Relaxed structures from a DFT study of the reaction Co(NO)* → Co* + NO* on Co/Si-terminated CoSi(100) precovered with 15.4 Si per nm²

They can include metastable forms and reference structures, such as a clean host or a free molecule. Learned potentials proposed many of the starting structures, and made any amorphous part.

A slab (Co48Si66), relaxed in rev-vdW-DF2 with the first 48 atoms held:
114
Lattice="12.4992 0 0 -3.1248 9.3744 0 0 0 25" pbc="T T F"
Co 0 2.219 6
Co 6.25 2.219 6
Co 3.125 5.344 6
Co 9.374 5.344 6
Co 0 8.469 6
Co 6.25 8.469 6
Si 0.983 0 6.055
Si 7.232 0 6.055
Si 4.107 3.125 6.055
Si 10.357 3.125 6.055
Si 0.983 6.25 6.055
Si 7.232 6.25 6.055
Si 4.687 0.58 6.874
Si 10.937 0.58 6.874
Co 2.468 1.562 6.929
Co 8.718 1.562 6.929
Si 1.562 3.704 6.874
Si 7.812 3.704 6.874
Co -0.657 4.687 6.929
Co 5.593 4.687 6.929
Si -1.562 6.829 6.874
Si 4.687 6.829 6.874
Co 2.468 7.812 6.929
Co 8.718 7.812 6.929
Co 4.687 2.468 8.21
Co 10.937 2.468 8.21
Co 1.562 5.593 8.21
Co 7.812 5.593 8.21
Co -1.562 8.718 8.21
Co 4.687 8.718 8.21
Si 0.58 1.562 8.264
Si 6.829 1.562 8.264
Si 3.704 4.687 8.264
Si 9.954 4.687 8.264
Si 0.58 7.812 8.264
Si 6.829 7.812 8.264
Co 5.344 0 9.139
Co 11.594 0 9.139
Si 3.125 0.983 9.084
Si 9.374 0.983 9.084
Co 2.219 3.125 9.139
Co 8.469 3.125 9.139
Si 0 4.107 9.084
Si 6.25 4.107 9.084
Co -0.906 6.25 9.139
Co 5.344 6.25 9.139
Si 3.125 7.232 9.084
Si 9.374 7.232 9.084
Co 0.013 2.221 10.423
Co 6.252 2.22 10.432
Co 3.121 5.337 10.444
Co 9.368 5.331 10.444
Co 6.257 8.45 10.425
Co 0.001 8.46 10.416
Si 0.99 0.017 10.451
Si 4.106 3.137 10.488
Si 10.364 3.13 10.487
Si 7.233 6.235 10.495
Si 0.984 6.251 10.498
Si 4.115 9.364 10.476
Si 4.683 0.587 11.273
Si 10.947 0.575 11.278
Co 8.733 1.539 11.348
Co 2.481 1.568 11.338
Si 1.556 3.737 11.28
Si 7.826 3.695 11.297
Si -1.571 6.837 11.278
Si 4.701 6.809 11.292
Co 2.497 7.81 11.331
Co 8.72 7.823 11.331
Co -0.674 4.714 11.368
Co 5.598 4.693 11.383
Co -1.562 8.715 12.607
Si 0.621 1.525 12.737
Si 6.835 1.509 12.715
Co 4.688 2.449 12.655
Co 10.992 2.402 12.654
Co 1.545 5.641 12.74
Co 7.813 5.557 12.711
Si 6.849 7.782 12.719
Si 0.59 7.857 12.692
Co 4.733 8.624 12.664
Si 3.72 4.705 12.789
Si 9.967 4.654 12.829
Si 9.333 7.162 13.43
Si 3.118 0.929 13.536
Si 9.37 0.866 13.473
Co 8.454 3.009 13.523
Co 2.18 3.128 13.46
Si 6.291 3.945 13.499
Si -0.008 4.077 13.457
Si 3.096 7.182 13.493
Co 2.193 9.366 13.47
Co 8.418 9.354 13.613
Co 5.384 6.149 13.72
Co -0.977 6.369 13.663
Si 11.719 2.197 14.936
Si -1.423 8.382 14.889
Si 4.637 2.508 15.029
Si 4.755 8.123 15.041
Si 7.649 6.069 15.09
Si 0.787 6.371 15.136
Si 2.199 4.499 15.323
Si 6.34 0.939 15.389
Si 9.034 4.194 15.402
Si 4.511 4.864 15.491
Si 1.478 2.284 15.578
Si -1.119 4.83 15.583
Si 2.308 8.194 15.641
Si 10.374 0.449 15.724
Si 8.471 1.923 15.69
Si 8.845 8.082 15.768
Si 3.11 0.663 16.062
Si 5.805 6.531 16.486
